Relaxed crystal structures

Mn3AuO6 (P2/m), relaxed in r2SCAN+U:
{"group": "P2/m", "cell": {"a": 10.108, "b": 2.883, "c": 9.053, "beta": 112.68}, "sites": [["Mn", "1e", 0.5, 0.5, 0], ["Mn", "2m", 0.758, 0, -0.0524], ["Mn", "1c", 0, 0, 0.5], ["Mn", "2n", 0.9345, 0.5, 0.7452], ["O", "2n", 0.2127, 0.5, 0.1778], ["O", "2m", 0.5108, 0, 0.1455], ["O", "2n", 0.6997, 0.5, 0.0486], ["O", "2m", 0.9708, 0, 0.1313], ["O", "2n", 0.9284, 0.5, 0.356], ["O", "2m", 0.8463, 0, 0.5799], ["Au", "2m", 0.6676, 0, 0.3674]]}

PbMnO3 (R-3), relaxed in r2SCAN+U:
{"group": "R-3", "cell": {"a": 5.004, "c": 21.927}, "sites": [["Pb", "6c", 0, 0, 0.3981], ["Mn", "6c", 0, 0, 0.1667], ["O", "18f", 0.3333, 0.0411, 0.2146]]}

TlMn3O6 (Cm), relaxed in r2SCAN+U:
{"group": "Cm", "cell": {"a": 5.132, "b": 8.565, "c": 6.797, "beta": 102.14}, "sites": [["Tl", "2a", 0.165, 0, 0.505], ["Mn", "2a", -0.0263, 0, -0.0046], ["Mn", "4b", -0.0224, 0.3347, 0.0026], ["O", "2a", 0.3889, 0, 0.158], ["O", "2a", 0.5629, 0, 0.8436], ["O", "4b", 0.3452, 0.3321, 0.1431], ["O", "4b", 0.6115, 0.3311, 0.8571]]}

TlMn3O6 (C2/m), relaxed in r2SCAN+U:
{"group": "C2/m", "cell": {"a": 5.037, "b": 9.106, "c": 12.13, "beta": 98.8}, "sites": [["Tl", "2a", 0, 0, 0], ["Tl", "2d", 0.5, 0, 0.5], ["Mn", "4i", 0.7604, 0, 0.2303], ["Mn", "8j", 0.7563, 0.336, 0.2301], ["O", "4i", 0.385, 0, 0.1466], ["O", "8j", 0.4018, 0.3524, 0.1398], ["O", "4i", 0.085, 0, 0.3207], ["O", "8j", 0.1205, 0.3356, 0.3036]]}

HgMn3O6 (P2/m), relaxed in r2SCAN+U:
{"group": "P2/m", "cell": {"a": 10.019, "b": 2.982, "c": 9.122, "beta": 111.16}, "sites": [["Mn", "1e", 0.5, 0.5, 0], ["Mn", "2m", 0.7631, 0, -0.0462], ["Mn", "1c", 0, 0, 0.5], ["Mn", "2n", 0.9402, 0.5, 0.753], ["O", "2n", 0.2082, 0.5, 0.1697], ["O", "2m", 0.508, 0, 0.1535], ["O", "2n", 0.6996, 0.5, 0.0514], ["O", "2m", 0.9693, 0, 0.1356], ["O", "2n", 0.9273, 0.5, 0.3608], ["O", "2m", 0.8416, 0, 0.5703], ["Hg", "2m", 0.6717, 0, 0.3597]]}
